Computed properties of Pd2BiSbAs2 (P21)

This crystal was derived from PtSbAs (P213; itself a constructed crystal) by replacing 50% of the Sb by Bi in an ordered pattern, then replacing Pt by Pd.

Method
The geometry is from r2SCAN (VASP, 450 eV cutoff) under symmetry constraints. Single-point runs followed with the hybrid HSE06 (VASP). Values from PBEsol (VASP) and the machine-learned potential PET-OMat-S follow a separate relaxation.

Computing times, on virtual CPUs of a shared Intel Xeon server
Method | k-points | One run
r2SCAN (VASP) | 5×5×5 | not given
r2SCAN (GPAW) | 5×5×5 | 7.5 min on 8 CPUs
PBEsol (VASP) | 5×5×5 | not given
MS2 (VASP) | 5×5×5 | not given
HSE06 (VASP) | 6×6×6 | not given
PET-OMat-S | n/a | under 1 s on 1 CPU
PBEsol+DMFT (w2dynamics) | 6×6×6 | not given
One run is the wall time to compute the 12-atom cell from scratch, at fixed geometry with those k-points, plus any analysis of its bands, orbitals and charges, which differs between methods. HSE06 (VASP) takes its exact exchange from every second k-point along each axis. DMFT's k-points and times are for primitive cells, which can have fewer atoms, and one run covers its bands and all the iterations of its loop.

HSE06 tends to make a metal's bands too wide and its moments too large, so a GGA is often nearer to measurement. The density of states is a broadened average over interpolated bands, and can be 20% or more from the value at the Fermi level itself.

Structure
data_Pd2BiSbAs2
_symmetry_space_group_name_H-M 'P21'
_symmetry_Int_Tables_number 4
_cell_length_a 6.341
_cell_length_b 6.352
_cell_length_c 6.341
_cell_angle_alpha 90
_cell_angle_beta 91.91
_cell_angle_gamma 90
loop_
_atom_site_label
_atom_site_fract_x
_atom_site_fract_y
_atom_site_fract_z
As1 0.3788 0.3748 0.6259
As2 0.1331 0.123 0.1218
Bi1 0.1248 0.6224 0.3738
Sb1 0.6309 0.3776 0.1172
Pd1 0.2417 0.4874 0.9812
Pd2 0.2708 0.0148 0.4915

Properties
Formation energy (eV/atom): r2SCAN gives −0.291, PBEsol gives −0.303, PET-OMat-S gives −0.264
Volume per atom (Å³): r2SCAN gives 21.28, PBEsol gives 20.74, PET-OMat-S gives 21.76
Bulk modulus (GPa): PET-OMat-S gives 90
Density of states within 0.4 eV of E_F (states/eV per atom): r2SCAN gives 0.33, HSE06 gives 0.26, PBEsol gives 0.36

It has no band gap in r2SCAN. It has none in HSE06 either. Dynamical mean-field theory (PBEsol+DMFT in w2dynamics; U = 5.1 eV and J = 0.7 eV on Pd d; a static U of 2 eV on As p and 2 eV on Sb p) describes the paramagnet at 600 K. Such results depend on U and J, and some true Mott insulators stay metals. The paramagnet is a Fermi liquid. It has a mass enhancement of 1.0 and no large unscreened d moment.

Stability
At 0 K, PET-OMat-S finds no imaginary vibration at the zone centre.